Relaxed structures from a DFT study of a 5-layer stack of MoS2 in AbA CaC AbA CaC AcA stacking; sites lettered from the bottom, anions in capitals

They can include metastable forms, forms that only their symmetry keeps from distorting, and reference structures, such as a clean host or a free molecule. Many lattices were held, and may come from another functional.

A free-standing sheet (5 Mo and 10 S atoms), relaxed in r2SCAN+rVV10:
15
Lattice="2.7463 -1.5856 0 2.7463 1.5856 0 0 0 43" pbc="T T F"
S 0 0 7.511
Mo 1.831 0 9.07
S 0 0 10.628
S 3.662 0 13.729
Mo 0 0 15.288
S 3.662 0 16.846
S 0 0 19.938
Mo 1.831 0 21.496
S 0 0 23.055
S 3.662 0 26.146
Mo 0 0 27.705
S 3.662 0 29.264
S 0 0 32.383
Mo 3.662 0 33.942
S 0 0 35.5

A free-standing sheet (5 Mo and 10 S atoms), relaxed in rev-vdW-DF2:
15
Lattice="2.7394 -1.5816 0 2.7394 1.5816 0 0 0 43" pbc="T T F"
S 0 0 7.6
Mo 1.826 0 9.171
S 0 0 10.743
S 3.653 0 13.762
Mo 0 0 15.334
S 3.653 0 16.906
S 0 0 19.923
Mo 1.826 0 21.495
S 0 0 23.067
S 3.653 0 26.084
Mo 0 0 27.656
S 3.653 0 29.229
S 0 0 32.271
Mo 3.653 0 33.844
S 0 0 35.414

A free-standing sheet (5 Mo and 10 S atoms), relaxed in optB86b-vdW:
15
Lattice="2.7376 -1.5805 0 2.7376 1.5805 0 0 0 43" pbc="T T F"
S 0 0 7.562
Mo 1.825 0 9.134
S 0 0 10.706
S 3.65 0 13.742
Mo 0 0 15.315
S 3.65 0 16.887
S 0 0 19.923
Mo 1.825 0 21.495
S 0 0 23.067
S 3.65 0 26.103
Mo 0 0 27.675
S 3.65 0 29.248
S 0 0 32.308
Mo 3.65 0 33.882
S 0 0 35.453

A free-standing sheet (5 Mo and 10 S atoms), relaxed in LDA:
15
Lattice="2.7023 -1.5602 0 2.7023 1.5602 0 0 0 43" pbc="T T F"
S 0 0 7.91
Mo 1.802 0 9.467
S 0 0 11.025
S 3.603 0 13.921
Mo 0 0 15.479
S 3.603 0 17.037
S 0 0 19.936
Mo 1.802 0 21.494
S 0 0 23.052
S 3.603 0 25.95
Mo 0 0 27.508
S 3.603 0 29.067
S 0 0 31.993
Mo 3.603 0 33.552
S 0 0 35.109
